Relaxed structures from a DFT study of these cases:
- an O vacancy with added NH near the interface of amorphous HfO2 on amorphous InGa3Zn2O8
- an O vacancy near the interface of amorphous HfO2 on amorphous InGa3Zn2O8

They can include metastable forms and reference structures, such as a clean host or a free molecule. Learned potentials proposed many of the starting structures, and made any amorphous part.

A periodic cell (Ga30HHf40In10NO159Zn20, charge +3, net moment 1 μB), relaxed in r2SCAN:
261
Lattice="11 0 0 0 11 0 0 0 25.96" pbc="T T T"
O 6.33 8.407 0.036
Ga 0.882 4.826 0.195
O 0.633 1.322 0.389
Ga 1.823 9.351 0.552
O 4.548 5.74 0.746
O 4.317 10.991 0.658
O 0.456 8.124 0.888
O 3.461 8.451 0.899
Zn 4.763 1.902 0.968
O 10.283 5.838 0.965
In 9.762 2.417 1.101
O 7.655 9.98 1.284
Zn 7.25 0.869 1.707
O 1.853 5.511 1.668
O 7.207 5.848 1.691
Zn 7.086 7.914 1.768
In 9.852 9.775 1.798
O 1.109 10.381 1.949
Ga 1.434 1.301 2.131
O 6.226 2.615 2.146
Zn 5.718 4.572 2.065
Ga 4.522 9.774 2.084
O 3.182 2.04 2.182
Ga 0.548 6.768 2.278
O 8.96 7.824 2.32
O 9.312 0.794 2.439
O 0.603 3.038 2.387
O 8.892 3.692 2.55
Ga 8.917 5.576 2.524
In 3.501 6.766 2.453
Zn 2.66 3.851 2.715
O 5.266 8.084 2.845
O 5.819 0.069 2.978
O 1.754 7.854 3.153
O 4.271 4.912 3.391
O 3.401 10.164 3.501
Zn 7.557 2.852 3.648
O 10.596 5.808 3.557
Zn 4.085 1.021 3.699
Ga 1.549 9.664 3.728
Ga 0.194 4.079 3.895
O 10.33 9.617 3.961
O 1.179 0.759 4.06
O 8.175 6.045 4.267
In 10.089 0.776 4.484
In 9.052 7.952 4.485
Ga 6.76 10.655 4.491
O 1.923 4.304 4.57
Ga 5.449 7.888 4.712
O 7.101 8.89 4.716
O 8.027 0.996 4.922
O 3.503 6.934 4.883
O 10.262 2.96 5.019
O 6.636 3.535 5.148
Ga 3.494 5.083 5.173
O 3.69 1.975 5.261
Ga 7.219 5.197 5.54
O 1.644 9.353 5.596
O 5.891 6.431 5.712
O 5.885 0.265 5.996
In 1.904 1.242 6
Ga 2.784 8.061 6.13
Zn 5.053 2.908 6.168
O 9.743 7.909 6.445
O 4.598 8.717 6.374
O 10.795 0.324 6.541
Zn 0.02 9.325 6.662
Ga 7.458 1.169 6.755
Ga 10.45 3.401 6.787
O 4.076 4.533 6.861
Ga 4.746 10.414 7.127
O 1.052 2.637 7.314
O 10.524 5.145 7.293
O 7.918 5.23 7.276
O 3.039 0.051 7.405
Zn 5.676 7.238 7.407
O 9.06 2.331 7.534
O 6.275 2.345 7.607
Ga 9.115 6.638 7.611
O 2.051 7.461 7.709
O 8.277 10.788 7.777
Ga 9.91 0.641 8.181
Zn 0.948 5.905 8.205
O 7.4 7.682 8.236
In 7.697 3.638 8.648
O 0.393 9.831 8.657
O 5.733 10.488 8.69
Ga 4.225 4.686 8.78
O 4.568 6.67 8.893
Ga 7.451 9.453 8.851
Ga 2.192 10.347 8.886
Zn 1.815 2.62 8.993
Zn 5.428 1.603 9.22
O 3.806 2.875 9.207
O 10.201 6.92 9.195
Ga 2.863 7.414 9.443
O 6.024 4.628 9.646
O 2.395 5.482 9.551
O 3.46 9.201 9.593
O 1.967 0.776 9.981
O 9.915 1.053 10.006
Ga 10.717 8.678 9.988
O 7.16 2.046 10.065
O 8.947 9.354 10.105
In 6.32 6.671 10.203
O 8.876 4.172 10.396
O 6.421 8.855 10.485
O 1.346 7.841 10.608
Ga 4.889 9.955 10.601
O 1.21 3.173 10.734
Ga 9.556 5.885 10.651
O 4.829 0.792 10.86
Ga 8.334 0.973 11.012
Zn 0.485 0.37 11.092
O 8.153 6.872 11.2
In 3.222 2.05 11.308
Ga 1.858 4.89 11.321
Zn 7.125 3.487 11.47
O 10.998 5.335 11.636
Ga 7.97 8.835 11.66
O 3.506 4.088 11.768
In 10.311 3.144 11.881
O 5.029 6.772 11.88
O 0.013 9.567 11.86
O 7.699 10.715 12.18
O 4.587 9.575 12.403
O 8.314 2.187 12.483
Ga 1.078 8.046 12.504
Ga 4.724 5.135 12.575
O 10.864 1.24 12.691
O 2.067 6.321 12.839
O 2.646 0.955 12.964
O 6.263 4.21 12.957
Zn 5.663 8.148 13.159
O 1.018 3.627 13.354
H 8.363 4.667 13.376
O 10.546 7.363 13.424
O 7.565 8.276 13.357
Zn 10.225 10.46 13.402
Zn 3.351 10.254 13.641
N 9.276 4.332 13.695
Hf 0.272 5.476 13.85
O 2.065 8.656 14.033
Hf 7.242 0.801 14.065
Hf 1.302 1.821 14.189
O 4.332 5.291 14.423
Zn 8.921 7.471 14.526
O 5.501 2.012 14.628
Hf 3.159 6.966 14.722
O 8.793 10.646 14.678
O 4.899 8.009 14.927
Hf 5.76 4.005 15.055
O 0.473 10.944 15.072
O 1.671 5.663 15.345
O 6.039 10.62 15.269
O 8.132 2.073 15.384
O 10.717 2.379 15.411
O 2.694 2.364 15.588
O 10.111 5.734 15.572
O 3.215 10.574 15.557
O 7.335 5.004 15.667
Hf 9.204 3.877 15.91
Hf 9.724 0.797 16.083
Hf 4.545 0.97 16.13
O 7.963 7.832 16.146
Hf 1.465 9.509 16.216
Hf 6.172 8.845 16.424
O 2.651 7.708 16.588
O 10.95 8.021 16.652
O 5.314 3.859 16.99
O 0.074 4.024 17.136
Hf 0.722 6.167 17.088
Hf 1.919 3.043 17.32
O 10.259 10.338 17.446
O 5.477 7.167 17.496
O 5.942 1.177 17.591
O 8.496 4.261 17.747
Hf 9.157 8.47 17.739
Hf 6.896 5.631 17.756
O 7.552 9.741 17.813
O 9.469 1.808 17.863
O 3.522 1.854 17.942
O 4.971 9.688 17.925
O 2.168 10.045 17.929
O 2.281 4.905 18.032
Hf 3.681 8.081 18.425
O 1.026 1.698 18.518
O 8.253 6.841 18.673
Hf 5.318 2.823 18.799
Hf 10.087 3.613 18.946
O 10.773 5.741 18.909
O 1.663 7.511 18.995
Hf 10.142 0.396 19.207
Hf 6.453 10.937 19.201
Hf 2.721 0.449 19.357
O 6.105 4.75 19.366
O 10.156 8.428 19.537
O 3.866 6.486 19.692
O 6.964 2.069 19.782
O 4.676 0.914 20.003
Hf 1.807 5.636 19.955
O 3.289 9.417 20.099
O 8.421 10.772 20.076
O 0.807 10.775 20.206
O 0.806 3.855 20.279
O 8.899 4.509 20.299
O 9.909 2.048 20.445
O 4.222 3.434 20.426
Hf 9.485 6.489 20.452
Hf 0.981 8.763 20.535
O 6.179 9.738 20.909
O 2.396 1.59 21.117
Hf 4.774 5.32 21.16
Hf 7.627 3.24 21.28
O 0.428 6.771 21.284
O 8.078 7.676 21.31
Hf 0.59 2.256 21.535
O 2.692 5.588 21.765
Hf 8.139 9.622 21.774
Hf 4.412 9.034 21.86
O 10.305 9.436 21.943
Hf 4.236 2 21.994
O 6.666 4.897 21.961
O 5.324 7.168 22.022
O 2.31 8.426 22.157
O 6.247 2.136 22.501
O 9.16 5.722 22.498
O 4.25 10.95 22.519
O 8.723 2.788 22.924
O 4.271 3.964 22.897
Hf 7.256 6.671 22.941
O 0.504 3.46 23.117
Hf 1.654 6.759 23.092
O 0.458 0.918 23.228
O 7.188 8.717 23.462
O 8.695 10.76 23.465
Hf 10.694 10.136 23.745
Hf 9.695 4.345 23.848
O 3.189 1.709 24.016
O 0.366 8.197 24.004
O 4.314 8.912 24.022
Hf 7.107 2.197 24.39
O 3.124 6.359 24.433
O 0.325 5.778 24.526
O 5.814 5.958 24.47
Hf 3.937 10.852 24.55
O 6.085 0.315 24.663
Hf 1.291 2.162 24.671
Hf 4.154 4.468 24.773
O 8.459 6.636 24.753
O 8.06 3.916 25.044
O 1.933 10.293 24.954
Hf 7.516 9.962 25.074
O 5.447 3.003 25.4
Hf 10.194 7.338 25.402
Hf 4.649 7.441 25.352
O 10.687 3.481 25.527
O 2.348 3.808 25.474
O 9.599 9.425 25.506
Zn 7.232 5.463 25.791
O 8.186 1.255 25.918

A periodic cell (Ga30HHf40In10NO159Zn20, charge +4), relaxed in r2SCAN:
261
Lattice="11 0 0 0 11 0 0 0 25.96" pbc="T T T"
Ga 0.873 4.857 0.241
O 0.601 1.336 0.366
Ga 1.83 9.355 0.563
O 4.32 0.003 0.666
O 4.525 5.75 0.733
O 0.617 7.999 0.799
O 3.483 8.479 0.927
Zn 4.771 1.908 0.994
O 10.276 5.839 0.976
In 9.701 2.473 1.081
O 7.691 9.983 1.339
O 1.84 5.533 1.719
O 7.194 5.894 1.687
Zn 7.272 0.868 1.751
Zn 7.102 7.989 1.78
In 9.782 9.866 1.841
O 1.014 10.373 1.922
Ga 1.382 1.328 2.101
Zn 5.736 4.6 2.068
Ga 4.536 9.789 2.106
O 3.141 2.054 2.15
O 6.218 2.639 2.163
Ga 0.503 6.799 2.307
O 9.077 7.829 2.314
O 0.583 3.076 2.367
O 9.323 0.905 2.473
Ga 8.894 5.635 2.522
In 3.468 6.805 2.457
O 8.9 3.751 2.574
Zn 2.627 3.864 2.697
O 5.278 8.091 2.852
O 5.776 0.077 3.022
O 1.691 7.887 3.201
O 4.271 4.904 3.364
O 3.341 10.201 3.455
Zn 7.549 2.91 3.625
O 10.554 5.831 3.595
Zn 4.026 1.043 3.659
Ga 1.504 9.708 3.707
Ga 0.161 4.102 3.883
O 1.169 0.8 4.027
O 10.299 9.687 4.021
O 8.08 6.143 4.233
In 10.081 0.842 4.493
In 9.056 7.987 4.477
Ga 6.727 10.656 4.516
O 1.893 4.362 4.559
Ga 5.484 7.823 4.703
O 3.544 6.961 4.799
O 7.089 8.895 4.782
O 8.025 0.965 4.957
O 10.272 2.984 5.051
Ga 3.518 5.083 5.101
O 3.662 2.098 5.2
O 6.671 3.588 5.16
Ga 7.276 5.251 5.576
O 1.671 9.448 5.582
O 5.829 6.356 5.788
O 5.85 0.357 6.003
In 1.897 1.275 5.958
Zn 5.239 2.608 6.013
Ga 2.784 8.102 6.022
O 4.581 8.761 6.304
O 9.798 7.906 6.432
O 10.819 0.361 6.552
Zn 0.01 9.373 6.572
Ga 7.569 1.149 6.79
Ga 10.458 3.379 6.831
O 3.548 4.783 6.957
Ga 4.728 10.432 7.106
O 10.894 5.127 7.226
O 8.258 5.195 7.157
O 1.097 2.65 7.33
O 3.039 0.132 7.381
Zn 5.58 7.342 7.4
O 9.102 2.271 7.549
Zn 1.734 5.408 7.452
Ga 9.593 6.459 7.506
O 6.368 2.337 7.6
O 2.017 7.409 7.552
O 8.316 10.765 7.843
Ga 9.979 0.583 8.259
O 7.249 7.681 8.315
In 7.733 3.697 8.597
O 0.297 9.905 8.663
O 5.711 10.402 8.652
Ga 4.254 4.81 8.762
Ga 7.404 9.438 8.824
Ga 2.118 10.425 8.814
Zn 1.997 2.648 8.936
O 4.484 6.815 8.91
Zn 5.505 1.677 9.224
O 3.909 2.993 9.222
O 6.078 4.824 9.291
O 9.982 7.01 9.286
Ga 2.706 7.426 9.319
O 2.456 5.493 9.563
O 3.301 9.23 9.556
O 9.44 4.032 9.814
O 1.993 0.84 9.941
Ga 10.649 8.735 10.005
O 9.849 1.084 10.095
In 6.321 6.753 10.08
O 8.88 9.371 10.197
O 7.072 2.454 10.26
Ga 9.757 5.671 10.489
O 6.404 8.897 10.536
Ga 4.786 9.937 10.538
O 1.228 7.79 10.562
O 4.899 0.752 10.79
O 1.453 3.193 10.758
Ga 8.232 1.284 11.023
In 3.429 2.096 11.245
In 10.532 2.803 11.324
Ga 1.973 4.965 11.293
O 8.048 5.856 11.362
Zn 1.122 0.26 11.505
Ga 7.813 9.288 11.695
Zn 7.406 3.849 11.774
O 10.967 5.063 11.768
O 0.098 9.654 11.833
O 5.265 6.534 11.878
O 3.48 4.04 11.962
H 7.969 6.516 12.104
O 7.559 0.051 12.243
O 4.512 9.324 12.275
O 8.721 2.532 12.381
Ga 1.11 8.095 12.435
Ga 4.819 5 12.653
O 2.766 0.794 12.769
O 2.055 6.32 12.758
O 0.164 1.289 12.87
O 7.641 8.033 12.973
Zn 5.657 8.008 13.093
O 6.155 3.882 13.208
O 10.537 7.486 13.292
Zn 10.215 10.536 13.332
Zn 3.515 10.084 13.598
Hf 0.134 5.633 13.768
O 0.921 3.449 13.969
O 2.071 8.629 13.999
Hf 7.221 0.851 14.2
Hf 1.703 1.276 14.44
N 10.749 3.545 14.375
O 4.171 5.264 14.431
Zn 8.855 7.597 14.441
Hf 3.088 6.954 14.674
O 8.803 10.72 14.657
O 9.394 5.737 14.819
O 4.861 7.966 14.87
O 5.583 1.896 14.957
O 0.36 10.651 14.98
O 6.075 10.516 15.209
O 8.352 2.165 15.329
Hf 5.366 3.872 15.259
O 1.418 5.861 15.289
O 2.94 10.782 15.347
O 3.044 2.498 15.519
O 6.993 4.922 15.765
Hf 8.896 4.094 15.855
Hf 9.844 0.839 16.102
O 0.593 1.817 16.084
O 7.952 8.017 16.064
Hf 1.341 9.377 16.234
Hf 4.567 0.709 16.349
Hf 6.085 8.784 16.395
O 2.607 7.676 16.586
O 10.84 7.954 16.68
O 10.879 4.222 16.833
Hf 1.867 2.931 17.228
O 5.138 3.947 17.233
Hf 0.82 6.222 17.226
O 4.617 9.793 17.441
O 10.018 10.362 17.461
O 5.414 7.203 17.576
O 5.961 1.162 17.708
O 8.407 4.309 17.731
O 9.492 1.865 17.84
Hf 8.991 8.478 17.803
O 3.437 1.735 17.931
Hf 6.715 5.568 17.879
O 1.958 10.132 17.878
O 2.163 4.81 18.027
O 7.283 9.613 18.001
Hf 3.623 8.07 18.45
O 0.979 1.861 18.711
O 8.143 6.819 18.658
Hf 5.232 2.794 18.934
Hf 10.081 3.654 18.898
O 10.723 5.722 18.878
O 1.634 7.468 18.957
Hf 10.147 0.478 19.226
Hf 6.532 0.033 19.386
Hf 2.665 0.456 19.427
O 6.08 4.695 19.528
O 10.105 8.379 19.529
O 3.822 6.447 19.693
O 6.956 2.084 19.848
O 4.648 0.936 20.037
Hf 1.792 5.607 20.027
O 3.373 9.442 20.002
O 8.467 10.796 20.124
O 8.848 4.494 20.219
O 0.773 10.751 20.2
O 0.711 3.93 20.352
O 9.852 2.096 20.456
O 4.103 3.45 20.48
Hf 9.435 6.458 20.46
Hf 0.856 8.745 20.579
O 6.198 9.799 21.004
O 2.35 1.588 21.16
Hf 7.63 3.277 21.345
Hf 4.746 5.323 21.257
O 0.402 6.751 21.27
O 8.069 7.681 21.311
Hf 0.541 2.302 21.566
O 2.668 5.595 21.81
Hf 4.385 9.048 21.893
Hf 8.165 9.615 21.859
O 6.644 4.906 22.032
O 5.313 7.195 22.017
O 10.324 9.426 21.958
Hf 4.188 2.028 22.088
O 2.299 8.428 22.081
O 9.139 5.679 22.424
O 6.214 2.157 22.506
O 4.197 10.965 22.526
O 4.256 4 22.943
O 8.701 2.833 22.98
Hf 7.268 6.679 22.968
O 0.471 3.498 23.14
Hf 1.65 6.774 23.145
O 0.451 0.945 23.235
O 7.284 8.697 23.517
O 8.738 10.758 23.503
Hf 10.721 10.16 23.796
Hf 9.648 4.423 23.929
O 3.179 1.729 24.039
O 0.355 8.207 23.987
O 4.292 8.924 24.01
Hf 7.098 2.203 24.429
O 3.124 6.388 24.43
O 0.33 5.798 24.537
O 5.823 5.984 24.474
Hf 3.93 10.863 24.576
O 6.076 0.307 24.651
Hf 1.265 2.212 24.681
O 8.55 6.475 24.701
Hf 4.148 4.503 24.845
O 1.921 10.29 24.955
O 8.059 3.89 25.142
Hf 7.526 10.001 25.178
O 5.429 3.012 25.419
Hf 10.211 7.368 25.435
Hf 4.675 7.477 25.38
O 10.687 3.514 25.54
O 2.336 3.839 25.505
O 9.642 9.422 25.542
Zn 7.218 5.472 25.808
O 8.191 1.242 25.884
O 6.329 8.412 25.949

A periodic cell (Ga30HHf40In10NO159Zn20, charge +4), relaxed in r2SCAN:
261
Lattice="11 0 0 0 11 0 0 0 25.96" pbc="T T T"
O 6.374 8.349 0.005
Ga 0.896 4.809 0.235
O 0.64 1.314 0.383
Ga 1.851 9.329 0.563
O 4.581 5.703 0.737
O 4.336 10.983 0.664
O 0.514 8.081 0.877
O 3.5 8.438 0.899
Zn 4.796 1.886 0.994
O 10.308 5.815 0.986
In 9.754 2.423 1.092
O 7.684 9.95 1.328
Zn 7.282 0.835 1.712
O 1.886 5.513 1.689
O 7.231 5.856 1.696
Zn 7.128 7.949 1.768
In 9.851 9.801 1.804
O 1.115 10.374 1.939
Ga 1.442 1.305 2.119
Zn 5.76 4.57 2.097
Ga 4.542 9.77 2.091
O 3.199 2.037 2.184
O 6.266 2.611 2.159
Ga 0.575 6.773 2.296
O 9.018 7.8 2.311
O 9.34 0.83 2.448
O 0.628 3.059 2.369
Ga 8.944 5.593 2.532
In 3.526 6.772 2.458
O 8.908 3.707 2.554
Zn 2.691 3.85 2.718
O 5.289 8.086 2.842
O 5.821 0.075 2.981
O 1.776 7.869 3.159
O 4.297 4.92 3.394
O 3.41 10.164 3.498
O 10.627 5.815 3.577
Zn 4.09 1.015 3.705
Zn 7.603 2.832 3.667
Ga 1.553 9.678 3.723
Ga 0.223 4.085 3.89
O 1.196 0.774 4.044
O 10.342 9.637 3.955
O 8.197 6.066 4.266
In 10.107 0.796 4.48
In 9.078 7.97 4.479
Ga 6.779 10.671 4.487
O 1.954 4.293 4.574
Ga 5.473 7.914 4.706
O 7.128 8.909 4.708
O 8.04 1.023 4.91
O 3.508 6.949 4.88
O 10.279 2.977 5.012
O 6.65 3.552 5.141
Ga 3.512 5.106 5.175
O 3.702 1.972 5.268
Ga 7.225 5.221 5.524
O 1.656 9.387 5.593
O 5.896 6.452 5.701
O 5.901 0.293 5.985
In 1.904 1.241 5.997
Ga 2.802 8.095 6.116
Zn 5.064 2.925 6.152
O 9.757 7.939 6.44
O 4.616 8.745 6.356
O 10.811 0.344 6.53
Ga 7.473 1.194 6.748
Zn 0.039 9.345 6.672
Ga 10.461 3.433 6.778
O 4.099 4.549 6.854
Ga 4.767 10.44 7.12
O 1.055 2.65 7.302
O 10.529 5.178 7.287
O 7.915 5.274 7.258
O 3.056 0.069 7.404
Zn 5.696 7.268 7.396
O 9.062 2.363 7.511
O 6.278 2.371 7.598
Ga 9.114 6.675 7.599
O 2.066 7.513 7.704
O 8.297 10.821 7.771
Ga 9.926 0.683 8.164
Zn 0.958 5.958 8.168
O 7.405 7.72 8.248
In 7.694 3.681 8.616
O 0.411 9.866 8.661
O 5.75 10.518 8.675
Ga 4.242 4.72 8.769
Ga 7.446 9.501 8.85
O 4.578 6.703 8.879
Ga 2.216 10.373 8.891
Zn 1.872 2.638 8.955
Zn 5.44 1.626 9.21
O 3.825 2.918 9.202
O 10.201 6.977 9.176
Ga 2.876 7.453 9.439
O 2.403 5.522 9.524
O 3.47 9.236 9.635
O 6.034 4.668 9.661
O 1.983 0.812 9.975
O 9.947 1.109 9.985
Ga 10.716 8.714 9.979
O 7.164 2.092 10.053
O 8.938 9.404 10.112
In 6.317 6.722 10.202
O 8.882 4.252 10.3
O 6.409 8.901 10.498
Ga 9.537 5.945 10.61
O 1.347 7.848 10.6
O 1.227 3.219 10.683
Ga 4.882 10 10.668
O 4.834 0.839 10.843
Ga 8.364 1.045 11.001
Zn 0.51 0.361 11.074
O 8.147 6.915 11.222
In 3.235 2.067 11.316
Ga 1.855 4.939 11.267
Zn 7.143 3.562 11.439
O 10.956 5.34 11.613
In 10.36 3.125 11.712
Ga 7.947 8.874 11.655
O 3.468 4.104 11.77
O 0.016 9.576 11.829
O 5.01 6.803 11.875
O 7.71 10.797 12.174
O 8.464 2.375 12.34
Ga 4.697 5.165 12.539
Ga 1.084 8.083 12.493
O 4.632 9.66 12.475
O 10.813 1.192 12.658
O 2.043 6.324 12.806
O 6.211 4.198 12.936
O 2.576 0.971 12.953
Zn 5.614 8.162 13.193
O 0.887 3.619 13.341
O 10.542 7.435 13.437
O 7.519 8.362 13.363
Zn 10.176 10.426 13.366
H 8.328 5.009 13.58
Zn 3.345 10.312 13.669
Hf 0.248 5.517 13.765
N 9.206 4.642 13.955
O 2.091 8.663 14.023
Hf 7.113 0.611 14.081
Hf 1.187 1.807 14.163
O 5.423 1.877 14.443
O 4.227 5.259 14.388
Zn 8.874 7.628 14.516
Hf 3.127 6.972 14.716
O 8.754 10.493 14.68
Hf 5.576 3.86 14.963
O 4.877 7.966 14.972
O 9.583 5.573 15.087
O 0.422 10.896 15.066
O 8.017 1.917 15.35
O 1.503 5.802 15.342
O 5.975 10.556 15.325
O 10.575 2.3 15.367
O 2.535 2.303 15.589
O 3.172 10.592 15.604
O 7.1 4.726 15.807
Hf 9.074 3.665 15.928
Hf 9.658 0.68 16.055
Hf 4.487 1.076 16.148
O 7.91 7.678 16.235
Hf 1.483 9.536 16.232
Hf 6.148 8.816 16.487
O 2.649 7.684 16.635
O 10.886 7.911 16.645
O 4.809 3.253 16.696
O 0.136 4.137 16.995
Hf 1.935 3.058 17.336
Hf 0.934 6.255 17.254
O 5.446 7.126 17.515
O 10.284 10.324 17.469
O 5.882 1.074 17.61
O 8.664 4.42 17.701
Hf 7.037 5.745 17.673
O 9.377 1.849 17.768
Hf 9.187 8.46 17.782
O 7.581 9.75 17.773
O 3.382 1.705 18.013
O 2.101 10.05 17.974
O 2.362 4.891 18.109
O 5.008 9.589 18.052
O 0.831 1.889 18.544
Hf 3.728 8.007 18.488
Hf 5.272 2.75 18.75
O 8.289 6.887 18.761
Hf 10.184 3.643 18.892
O 6.086 4.609 18.924
O 10.84 5.725 18.941
O 1.7 7.458 19.01
Hf 10.127 0.481 19.175
Hf 6.468 10.898 19.235
Hf 2.737 0.381 19.446
O 10.213 8.393 19.545
O 6.955 2.022 19.752
O 3.896 6.454 19.796
O 4.683 0.883 20.043
Hf 1.827 5.605 20.062
O 3.277 9.393 20.131
O 8.457 10.739 20.071
O 8.911 4.487 20.231
O 0.766 10.818 20.21
O 4.312 3.441 20.443
O 0.803 3.873 20.353
O 9.847 2.089 20.453
Hf 9.517 6.447 20.479
Hf 0.969 8.778 20.573
O 6.207 9.72 20.956
O 2.401 1.623 21.122
Hf 7.706 3.168 21.24
Hf 4.742 5.292 21.298
O 0.464 6.769 21.316
O 8.132 7.665 21.332
Hf 0.564 2.231 21.552
O 6.701 4.879 21.815
Hf 8.174 9.606 21.802
O 2.692 5.546 21.863
Hf 4.423 9.014 21.903
Hf 4.264 1.985 22.011
O 10.355 9.421 21.963
O 5.35 7.153 22.076
O 2.324 8.418 22.185
O 6.278 2.119 22.484
O 9.177 5.662 22.459
O 4.244 10.937 22.525
O 8.738 2.778 22.946
O 4.309 3.947 22.939
Hf 7.29 6.639 22.933
O 0.499 3.438 23.132
O 0.482 0.899 23.232
Hf 1.663 6.764 23.16
O 7.27 8.669 23.493
O 8.726 10.74 23.485
Hf 10.721 10.124 23.78
Hf 9.689 4.348 23.888
O 3.206 1.701 24.025
O 0.368 8.182 24.033
O 4.338 8.904 24.035
Hf 7.128 2.164 24.388
O 5.849 5.917 24.454
O 3.149 6.343 24.458
O 0.344 5.765 24.553
Hf 3.948 10.848 24.567
O 6.101 0.282 24.655
Hf 1.302 2.163 24.673
O 8.525 6.507 24.721
Hf 4.174 4.445 24.838
O 1.948 10.27 24.96
O 8.068 3.87 25.083
Hf 7.535 9.942 25.118
O 5.463 2.966 25.411
Hf 10.205 7.319 25.435
Hf 4.693 7.423 25.354
O 10.703 3.475 25.538
O 2.361 3.793 25.506
O 9.617 9.398 25.53
Zn 7.237 5.433 25.805
O 8.203 1.218 25.909
